Relaxed structures from a DFT study of atomic H adsorbed on hydroxylated rutile SnO2(110), with 4.7 terminal OH and 4.7 bridging OH per nm²

They can include metastable forms and reference structures, such as a clean host or a free molecule. Learned potentials proposed many of the starting structures, and made any amorphous part.

A slab (H25O108Sn48, net moment 1 μB), relaxed in r2SCAN+rVV10 with the first 90 atoms held:
181
Lattice="11.7086 0 0 4.0184 10.9974 0 0 0 32" pbc="T T F"
H 0.828 0.143 5.003
H 3.453 1.976 5.006
H 6.062 3.806 5
H 8.692 5.643 5.003
H 11.317 7.475 5.007
H 13.927 9.304 5.001
O 2.922 1.295 5.444
O 5.537 3.125 5.444
O 8.164 4.962 5.444
O 10.786 6.794 5.445
O 13.402 8.622 5.445
O 4.319 10.459 5.444
H 6.565 1.755 5.693
H 9.187 3.588 5.692
H 11.807 5.422 5.694
H 2.718 7.256 5.695
H 5.341 9.089 5.694
H 7.963 10.921 5.693
O 7.095 1.01 6.107
O 9.716 2.843 6.107
O 12.337 4.676 6.109
O 3.249 6.51 6.108
O 5.871 8.343 6.108
O 8.492 10.176 6.108
O 9.669 0.12 7.24
O 12.29 1.953 7.241
O 3.202 3.786 7.242
O 5.824 5.619 7.24
O 8.445 7.452 7.241
O 11.066 9.284 7.242
Sn 2.659 1.777 7.392
Sn 5.279 3.61 7.392
Sn 7.901 5.443 7.391
Sn 10.522 7.275 7.392
Sn 13.143 9.109 7.392
Sn 4.056 10.942 7.392
Sn 8.5 1.793 7.465
Sn 11.122 3.626 7.466
Sn 2.034 5.459 7.466
Sn 4.655 7.292 7.465
Sn 7.277 9.125 7.465
Sn 9.898 10.958 7.466
O 4.719 1.633 7.638
O 7.339 3.466 7.635
O 9.961 5.299 7.638
O 12.582 7.132 7.638
O 3.494 8.965 7.635
O 6.116 10.798 7.637
O 7.262 0.776 8.745
O 9.883 2.609 8.745
O 12.504 4.442 8.746
O 3.417 6.274 8.745
O 6.038 8.107 8.745
O 8.659 9.94 8.746
O 11.658 0.071 9.449
O 2.571 1.904 9.449
O 5.192 3.738 9.449
O 7.813 5.571 9.449
O 10.434 7.403 9.45
O 13.056 9.236 9.45
Sn 1.314 0.911 10.747
O 5.114 1.058 10.712
Sn 3.936 2.744 10.747
O 7.735 2.891 10.712
Sn 6.556 4.577 10.747
O 10.356 4.724 10.713
Sn 9.178 6.41 10.747
O 12.977 6.557 10.713
Sn 11.799 8.243 10.747
O 3.89 8.39 10.713
Sn 14.42 10.076 10.748
O 6.511 10.223 10.714
Sn 7.173 0.904 10.802
Sn 9.794 2.737 10.802
Sn 12.415 4.57 10.802
Sn 3.328 6.403 10.802
Sn 5.949 8.236 10.802
Sn 8.57 10.069 10.803
O 9.226 0.759 10.857
O 11.847 2.592 10.857
O 2.76 4.425 10.857
O 5.381 6.258 10.858
O 8.002 8.091 10.858
O 10.623 9.924 10.857
O 2.657 1.782 12.054
O 5.278 3.615 12.054
O 7.899 5.448 12.054
O 10.52 7.28 12.055
O 13.141 9.114 12.055
O 4.054 10.947 12.054
O 7.121 0.981 12.848
O 9.753 2.816 12.859
O 12.367 4.635 12.862
O 3.283 6.47 12.86
O 5.901 8.301 12.863
O 8.511 10.135 12.856
Sn 5.84 0.01 14.132
Sn 11.695 0.014 14.1
O 9.642 0.167 14.066
Sn 2.604 1.848 14.091
Sn 8.475 1.85 14.132
O 12.257 1.995 14.079
Sn 5.234 3.682 14.094
O 3.181 3.826 14.092
Sn 7.855 5.517 14.096
O 5.801 5.66 14.087
Sn 10.474 7.35 14.099
O 8.418 7.497 14.078
Sn 13.094 9.183 14.098
O 11.038 9.332 14.069
O 4.667 1.697 14.218
O 7.291 3.53 14.222
Sn 11.087 3.679 14.174
O 9.911 5.364 14.217
Sn 13.709 5.511 14.156
O 12.532 7.199 14.22
Sn 4.623 7.344 14.165
O 3.442 9.028 14.218
Sn 7.238 9.174 14.164
O 6.062 10.86 14.217
O 7.209 0.864 15.438
O 9.798 2.692 15.493
O 12.453 4.518 15.477
O 3.371 6.343 15.472
O 5.986 8.19 15.491
O 8.604 10.036 15.471
O 11.601 0.14 16.183
O 2.519 1.947 16.168
O 5.177 3.78 16.19
O 7.781 5.628 16.181
O 10.381 7.483 16.175
O 13.001 9.328 16.178
O 5.09 1.143 17.344
O 10.297 4.785 17.312
O 12.928 6.617 17.29
O 3.84 8.449 17.308
Sn 7.141 0.939 17.446
Sn 3.883 2.791 17.405
Sn 6.533 4.642 17.441
Sn 11.774 8.284 17.441
O 6.479 10.296 17.362
Sn 1.27 0.957 17.456
Sn 9.75 2.808 17.545
O 7.646 2.921 17.466
Sn 12.364 4.64 17.524
Sn 3.274 6.478 17.511
Sn 9.153 6.467 17.457
Sn 5.902 8.309 17.545
Sn 8.528 10.136 17.509
Sn 14.389 10.119 17.459
O 9.179 0.797 17.749
O 11.824 2.63 17.684
O 2.738 4.46 17.688
O 5.356 6.293 17.716
O 7.984 8.14 17.716
O 10.609 9.97 17.681
O 2.689 1.771 18.82
O 7.919 5.416 18.833
O 10.558 7.251 18.823
O 13.172 9.066 18.826
O 4.079 10.909 18.831
O 5.272 3.601 18.871
H 3.212 1.046 19.245
H 11.093 6.507 19.23
H 13.698 8.328 19.24
H 4.609 10.16 19.24
H 8.442 4.688 19.263
O 9.586 3.307 19.51
H 4.826 4.221 19.467
O 12.125 5.124 19.482
O 3.023 6.862 19.49
O 5.614 8.771 19.499
O 8.434 10.666 19.497
O 6.678 1.134 19.614
H 6.279 2.024 19.669
H 5.907 0.507 19.755
H 2.375 6.236 19.849
H 11.557 4.457 19.896
H 5.054 8.096 19.91
H 8.058 9.962 20.041
H 9.322 2.557 20.054

A slab (H25O108Sn48, net moment 1 μB), relaxed in r2SCAN+rVV10 with the first 90 atoms held:
181
Lattice="11.7086 0 0 4.0184 10.9974 0 0 0 32" pbc="T T F"
H 0.828 0.143 5.003
H 3.453 1.976 5.006
H 6.062 3.806 5
H 8.692 5.643 5.003
H 11.317 7.475 5.007
H 13.927 9.304 5.001
O 2.922 1.295 5.444
O 5.537 3.125 5.444
O 8.164 4.962 5.444
O 10.786 6.794 5.445
O 13.402 8.622 5.445
O 4.319 10.459 5.444
H 6.565 1.755 5.693
H 9.187 3.588 5.692
H 11.807 5.422 5.694
H 2.718 7.256 5.695
H 5.341 9.089 5.694
H 7.963 10.921 5.693
O 7.095 1.01 6.107
O 9.716 2.843 6.107
O 12.337 4.676 6.109
O 3.249 6.51 6.108
O 5.871 8.343 6.108
O 8.492 10.176 6.108
O 9.669 0.12 7.24
O 12.29 1.953 7.241
O 3.202 3.786 7.242
O 5.824 5.619 7.24
O 8.445 7.452 7.241
O 11.066 9.284 7.242
Sn 2.659 1.777 7.392
Sn 5.279 3.61 7.392
Sn 7.901 5.443 7.391
Sn 10.522 7.275 7.392
Sn 13.143 9.109 7.392
Sn 4.056 10.942 7.392
Sn 8.5 1.793 7.465
Sn 11.122 3.626 7.466
Sn 2.034 5.459 7.466
Sn 4.655 7.292 7.465
Sn 7.277 9.125 7.465
Sn 9.898 10.958 7.466
O 4.719 1.633 7.638
O 7.339 3.466 7.635
O 9.961 5.299 7.638
O 12.582 7.132 7.638
O 3.494 8.965 7.635
O 6.116 10.798 7.637
O 7.262 0.776 8.745
O 9.883 2.609 8.745
O 12.504 4.442 8.746
O 3.417 6.274 8.745
O 6.038 8.107 8.745
O 8.659 9.94 8.746
O 11.658 0.071 9.449
O 2.571 1.904 9.449
O 5.192 3.738 9.449
O 7.813 5.571 9.449
O 10.434 7.403 9.45
O 13.056 9.236 9.45
Sn 1.314 0.911 10.747
O 5.114 1.058 10.712
Sn 3.936 2.744 10.747
O 7.735 2.891 10.712
Sn 6.556 4.577 10.747
O 10.356 4.724 10.713
Sn 9.178 6.41 10.747
O 12.977 6.557 10.713
Sn 11.799 8.243 10.747
O 3.89 8.39 10.713
Sn 14.42 10.076 10.748
O 6.511 10.223 10.714
Sn 7.173 0.904 10.802
Sn 9.794 2.737 10.802
Sn 12.415 4.57 10.802
Sn 3.328 6.403 10.802
Sn 5.949 8.236 10.802
Sn 8.57 10.069 10.803
O 9.226 0.759 10.857
O 11.847 2.592 10.857
O 2.76 4.425 10.857
O 5.381 6.258 10.858
O 8.002 8.091 10.858
O 10.623 9.924 10.857
O 2.657 1.782 12.054
O 5.278 3.615 12.054
O 7.899 5.448 12.054
O 10.52 7.28 12.055
O 13.141 9.114 12.055
O 4.054 10.947 12.054
O 5.901 8.307 12.848
O 7.125 0.968 12.862
O 9.749 2.804 12.86
O 12.368 4.635 12.862
O 3.272 6.465 12.855
O 8.534 10.142 12.86
Sn 11.701 0.014 14.097
O 9.648 0.16 14.093
Sn 2.61 1.85 14.099
O 12.266 1.993 14.088
Sn 5.231 3.679 14.093
O 3.174 3.83 14.082
Sn 7.855 5.516 14.094
O 5.797 5.663 14.077
Sn 4.618 7.339 14.13
Sn 10.473 7.347 14.1
O 8.419 7.498 14.07
Sn 7.251 9.182 14.132
Sn 13.093 9.179 14.097
O 11.037 9.327 14.088
Sn 5.845 0.012 14.175
O 4.666 1.694 14.21
Sn 8.468 1.843 14.157
O 7.29 3.532 14.218
Sn 11.09 3.678 14.165
O 9.911 5.363 14.216
Sn 13.703 5.508 14.163
O 12.529 7.195 14.216
O 3.446 9.026 14.215
O 6.069 10.86 14.214
O 5.98 8.204 15.439
O 7.21 0.852 15.477
O 9.837 2.68 15.472
O 12.449 4.531 15.491
O 3.351 6.387 15.471
O 8.574 10.021 15.496
O 11.652 0.097 16.188
O 2.535 1.947 16.184
O 5.136 3.792 16.163
O 7.773 5.656 16.173
O 10.386 7.472 16.184
O 13.028 9.271 16.181
O 5.057 1.116 17.31
O 7.689 2.951 17.286
O 10.304 4.784 17.316
Sn 6.531 4.607 17.41
O 12.952 6.631 17.377
Sn 5.918 8.27 17.445
O 3.886 8.475 17.428
Sn 14.379 10.13 17.433
Sn 1.285 0.968 17.457
Sn 7.122 0.974 17.523
Sn 3.905 2.794 17.453
Sn 9.743 2.81 17.513
Sn 12.369 4.643 17.546
Sn 3.29 6.463 17.509
Sn 9.152 6.454 17.453
Sn 11.762 8.291 17.461
Sn 8.527 10.14 17.549
O 6.425 10.242 17.483
O 5.366 6.28 17.598
O 9.197 0.797 17.683
O 11.823 2.635 17.707
O 2.741 4.468 17.705
O 10.602 9.96 17.687
O 7.96 8.124 17.763
O 2.679 1.752 18.835
O 5.317 3.591 18.812
O 7.899 5.425 18.832
O 10.547 7.24 18.834
O 13.171 9.104 18.834
O 4.022 10.98 18.848
H 5.851 2.847 19.221
H 8.423 4.685 19.247
H 11.078 6.49 19.24
H 3.208 1.023 19.26
H 13.695 8.394 19.272
H 11.283 0.59 19.465
O 6.88 1.464 19.479
O 9.473 3.209 19.488
O 12.084 5.1 19.502
O 3.238 6.944 19.511
O 8.372 10.662 19.511
O 5.669 8.064 19.663
H 8.831 2.576 19.845
H 4.755 7.644 19.765
H 6.312 0.799 19.896
H 11.524 4.425 19.909
H 6.292 7.367 19.919
H 2.847 6.236 20.04
H 8.01 9.953 20.053
